Relaxed surfaces of KCrPO4F (Pna21)

Miller indices refer to the conventional cell with roughly a = 12.8 Å, b = 6.3 Å, c = 10.6 Å. A slab's termination, or an adsorbate's site, needn't be the most stable one. Unless it was free, the lattice is the bulk crystal's, which may come from another functional.

A (100) slab (8 Cr, 8 F, 8 K, 32 O and 8 P atoms, net moment 24 μB), relaxed in r2SCAN+U with the first 38 atoms held:
64
Lattice="6.3388 0 0 0 10.5459 0 0 0 30.7344" pbc="T T F"
O 2.89 1.81 12.103
Cr 4.767 8.547 12.148
O 3.421 9.959 12.102
Cr 1.598 3.274 12.217
O 0.251 4.686 12.263
O 6.06 7.083 12.261
F 0.188 1.944 12.465
F 6.199 9.821 12.467
P 3.184 0.619 13.041
K 1.746 8.024 13.842
O 1.962 0.315 13.932
Cr 6.332 0.621 13.904
O 4.391 0.9 13.939
K 4.43 5.337 14.035
O 4.379 8.355 14.107
O 1.987 3.47 14.15
O 0.21 1.993 15.234
O 6.236 9.706 15.184
P 1.087 3.257 15.371
P 5.252 8.53 15.364
O 6.129 7.266 15.5
O 0.103 4.433 15.551
O 1.959 3.082 16.628
O 4.352 8.742 16.584
K 1.909 0.064 16.699
O 4.377 5.588 16.802
Cr 0.007 5.894 16.831
O 1.948 6.172 16.795
K 4.592 2.751 16.892
P 3.155 5.892 17.694
F 0.14 4.548 18.267
F 6.151 7.217 18.269
O 0.279 1.81 18.473
Cr 4.741 8.547 18.518
O 6.088 9.959 18.472
Cr 1.572 3.274 18.587
O 2.918 4.686 18.633
O 3.448 7.083 18.631
O 1.414 3.113 7.784
K 5.427 3.553 8.559
P 2.279 3.151 9
O 3.327 2.069 9.098
O 3.034 4.57 9.067
K 1.668 0.39 10.156
O 1.347 3.136 10.288
O 5.145 5.692 10.385
Cr 3.156 5.715 10.471
O 1.269 6.195 10.476
P 0.025 5.871 11.313
F 3.376 7.357 11.651
F 3.032 4.631 11.995
F 3.306 9.904 18.739
F 2.962 2.084 19.083
P 6.314 0.598 19.421
O 1.193 0.419 20.35
Cr 3.183 0.442 20.263
O 5.07 0.922 20.258
O 4.992 8.409 20.447
K 4.671 5.663 20.578
O 3.012 7.342 21.636
P 4.06 8.424 21.735
O 3.304 9.843 21.668
K 0.912 8.826 22.175
O 4.925 8.386 22.95

A (001) slab (8 Cr, 8 F, 8 K, 32 O and 8 P atoms, net moment 24 μB), relaxed in r2SCAN+U with the first 26 atoms held:
64
Lattice="6.3388 0 0 0 12.74 0 0 0 26.1059" pbc="T T F"
K 5.078 1.332 11.173
K 4.43 7.702 11.173
O 4.377 4.935 11.424
O 5.131 11.305 11.424
P 3.155 4.043 11.727
Cr 0.007 4.906 11.73
P 0.014 10.413 11.727
Cr 3.163 11.276 11.73
O 1.948 4.942 12.008
O 1.221 11.312 12.008
O 3.448 3.106 12.919
O 6.06 9.476 12.919
F 6.151 3.468 13.053
O 6.129 6.237 13.101
F 3.357 9.838 13.053
O 3.379 12.607 13.101
K 1.423 1.525 13.86
K 1.746 7.895 13.86
O 5.129 1.26 14.191
O 4.379 7.63 14.191
P 4.256 0.003 14.366
Cr 4.741 3.219 14.382
P 5.252 6.373 14.366
Cr 4.767 9.589 14.382
O 4.352 5.153 14.578
O 5.156 11.523 14.578
O 0.062 6.322 7.749
K 3.986 5.873 7.812
F 0.228 9.385 7.78
O 2.602 1.293 8.277
K 5.125 11.397 8.626
O 1.538 11.605 8.63
O 1.816 4.879 8.836
P 0.948 6.192 8.944
O 1.932 7.475 9.035
Cr 1.488 9.413 9.09
P 2.036 0.195 9.227
Cr 1.582 2.837 9.326
O 0.874 1.051 9.834
O 0.151 6.202 10.276
F 3.017 9.808 10.285
O 3.119 12.592 10.272
F 0.113 3.482 10.353
O 2.947 3.045 10.538
O 0.233 9.499 10.483
O 3.284 0.204 15.543
F 3.296 2.993 15.642
O 6.174 3.216 15.644
O 6.23 6.586 15.568
F 6.229 9.367 15.7
O 3.311 9.534 15.664
O 1.322 1.537 16.807
K 0.977 11.698 16.787
O 1.905 7.78 16.871
Cr 6.245 7.909 16.861
Cr 3.305 1.645 16.961
P 0.059 2.468 17.012
P 3.064 8.863 17.05
O 5.216 1.45 17.169
O 4.419 8.082 17.392
K 2.335 4.951 17.484
O 0.245 3.476 18.088
O 2.646 9.861 18.067
F 3.225 2.778 18.371

A (100) slab with CO added as an adsorbate (1 C, 8 Cr, 8 F, 8 K, 33 O and 8 P atoms, net moment 24 μB), relaxed in r2SCAN+U with the first 19 atoms held:
66
Lattice="6.3388 0 0 0 10.5459 0 0 0 30.7344" pbc="T T F"
O 1.401 3.148 6.528
K 5.416 3.606 7.304
P 2.268 3.193 7.743
O 3.328 2.122 7.834
O 3.007 4.622 7.807
K 1.673 0.432 8.888
O 1.335 3.146 9.03
O 5.13 5.733 9.143
Cr 3.138 5.744 9.233
O 1.256 6.217 9.231
P 0.014 5.892 10.075
F 3.029 4.548 10.648
F 3.357 7.217 10.65
O 2.89 1.81 10.854
Cr 4.767 8.547 10.898
O 3.421 9.959 10.852
Cr 1.598 3.274 10.967
O 0.251 4.686 11.013
O 6.06 7.083 11.012
F 6.183 9.832 11.041
F 0.202 1.956 11.225
P 3.2 0.642 11.785
Cr 0.026 0.608 12.58
K 1.765 7.943 12.589
O 1.985 0.299 12.679
O 4.418 0.867 12.683
K 4.461 5.168 12.769
O 4.381 8.353 12.769
O 1.982 3.477 12.931
O 6.293 9.628 13.805
O 0.238 1.921 13.985
P 5.264 8.512 14.047
P 1.078 3.205 14.119
O 6.069 7.202 14.18
O 0.082 4.342 14.391
O 4.371 8.797 15.244
O 1.996 2.994 15.37
O 4.354 5.54 15.538
O 1.927 6.145 15.467
K 1.877 10.376 15.454
Cr 6.312 5.906 15.585
K 4.606 2.609 15.668
P 3.13 5.939 16.394
F 6.144 7.286 16.928
F 0.169 4.605 17.078
Cr 1.597 3.313 17.186
O 6.054 10.118 17.209
O 3.435 7.147 17.266
Cr 4.746 8.603 17.266
O 0.225 1.999 17.442
O 2.855 4.746 17.377
F 3.327 9.933 17.559
F 2.958 2.082 17.773
P 6.3 0.685 18.243
O 1.188 0.399 19.123
Cr 3.163 0.54 19.091
O 5.072 0.925 19.124
O 5.049 8.366 19.146
K 4.732 5.602 19.194
O 3.138 7.233 20.37
P 4.117 8.382 20.444
O 3.277 9.736 20.352
K 0.961 8.623 20.731
C 3.073 1.737 20.835
O 4.999 8.415 21.646
O 3.087 2.242 21.837

A (100) slab with CO added as an adsorbate (1 C, 8 Cr, 8 F, 8 K, 33 O and 8 P atoms, net moment 24 μB), relaxed in r2SCAN+U with the first 19 atoms held:
66
Lattice="6.3388 0 0 0 10.5459 0 0 0 30.7344" pbc="T T F"
O 1.401 3.148 6.528
K 5.416 3.606 7.304
P 2.268 3.193 7.743
O 3.328 2.122 7.834
O 3.007 4.622 7.807
K 1.673 0.432 8.888
O 1.335 3.146 9.03
O 5.13 5.733 9.143
Cr 3.138 5.744 9.233
O 1.256 6.217 9.231
P 0.014 5.892 10.075
F 3.029 4.548 10.648
F 3.357 7.217 10.65
O 2.89 1.81 10.854
Cr 4.767 8.547 10.898
O 3.421 9.959 10.852
Cr 1.598 3.274 10.967
O 0.251 4.686 11.013
O 6.06 7.083 11.012
F 6.181 9.832 11.039
F 0.2 1.955 11.22
P 3.198 0.642 11.784
Cr 0.022 0.611 12.577
K 1.768 7.946 12.592
O 1.981 0.297 12.673
O 4.413 0.866 12.686
K 4.451 5.189 12.752
O 4.386 8.346 12.773
O 1.987 3.474 12.932
O 6.291 9.629 13.806
O 0.24 1.923 13.977
P 5.272 8.504 14.047
P 1.074 3.214 14.121
O 6.081 7.199 14.185
O 0.062 4.35 14.347
O 4.384 8.777 15.251
O 1.956 3.033 15.388
K 1.851 10.481 15.414
O 4.335 5.529 15.513
O 1.906 6.119 15.47
K 4.567 2.652 15.584
Cr 6.297 5.877 15.573
P 3.114 5.909 16.383
F 6.119 7.22 16.962
F 0.123 4.556 17.053
O 0.231 1.886 17.266
Cr 1.572 3.286 17.257
O 3.421 7.119 17.257
Cr 4.744 8.547 17.257
O 6.103 10.007 17.256
O 2.863 4.722 17.374
F 3.31 9.892 17.472
F 2.975 2.019 17.675
P 6.304 0.659 18.189
Cr 3.174 0.469 18.968
O 5.058 0.942 19.042
O 1.192 0.5 19.118
K 4.615 5.653 19.248
O 4.972 8.37 19.165
C 1.184 3.528 19.376
O 2.969 7.337 20.334
O 0.865 3.737 20.432
P 4.019 8.416 20.443
O 3.279 9.836 20.357
K 0.872 8.838 20.887
O 4.878 8.38 21.662

A (100) slab with CO added as an adsorbate (1 C, 8 Cr, 8 F, 8 K, 33 O and 8 P atoms, net moment 24 μB), relaxed in r2SCAN with the first 54 atoms held:
66
Lattice="6.3342 0 0 0 10.5378 0 0 0 30.7347" pbc="T T F"
O 1.398 3.144 6.533
K 5.41 3.61 7.301
P 2.265 3.19 7.747
O 3.328 2.121 7.838
O 3.001 4.621 7.812
K 1.673 0.426 8.888
O 1.334 3.143 9.036
O 5.125 5.723 9.146
Cr 3.136 5.741 9.235
O 1.258 6.217 9.237
P 0.014 5.887 10.077
F 3.024 4.543 10.645
F 3.356 7.211 10.651
O 2.887 1.807 10.853
Cr 4.763 8.539 10.903
O 3.417 9.947 10.856
Cr 1.596 3.27 10.966
O 0.25 4.678 11.013
O 6.054 7.076 11.016
F 0.189 1.942 11.218
F 6.192 9.812 11.223
P 3.181 0.618 11.792
K 1.743 8.019 12.59
O 1.959 0.316 12.685
Cr 6.327 0.622 12.656
O 4.39 0.9 12.688
K 4.425 5.332 12.785
O 1.986 3.467 12.896
O 4.376 8.347 12.859
O 6.229 9.703 13.935
O 0.206 1.994 13.98
P 1.087 3.256 14.118
P 5.247 8.525 14.117
O 0.106 4.434 14.299
O 6.128 7.263 14.254
O 4.348 8.736 15.339
K 1.909 0.063 15.45
O 1.958 3.078 15.375
O 1.944 6.168 15.547
K 4.591 2.75 15.645
O 4.375 5.585 15.55
Cr 0.007 5.891 15.578
P 3.153 5.887 16.443
F 0.143 4.543 17.011
F 6.145 7.211 17.017
O 0.28 1.807 17.219
O 6.084 9.947 17.222
Cr 1.571 3.27 17.332
Cr 4.738 8.539 17.269
O 2.917 4.678 17.379
O 3.448 7.076 17.382
F 2.978 1.942 17.584
F 3.31 9.812 17.589
P 6.32 0.618 18.158
Cr 3.2 0.474 18.994
O 5.079 0.953 19.002
O 1.207 0.458 19.096
O 5.005 8.414 19.204
K 4.667 5.714 19.315
C 1.21 3.453 19.393
O 3.024 7.385 20.414
O 3.328 9.89 20.417
O 0.935 3.627 20.469
P 4.077 8.465 20.495
K 0.931 8.864 20.922
O 4.942 8.442 21.71
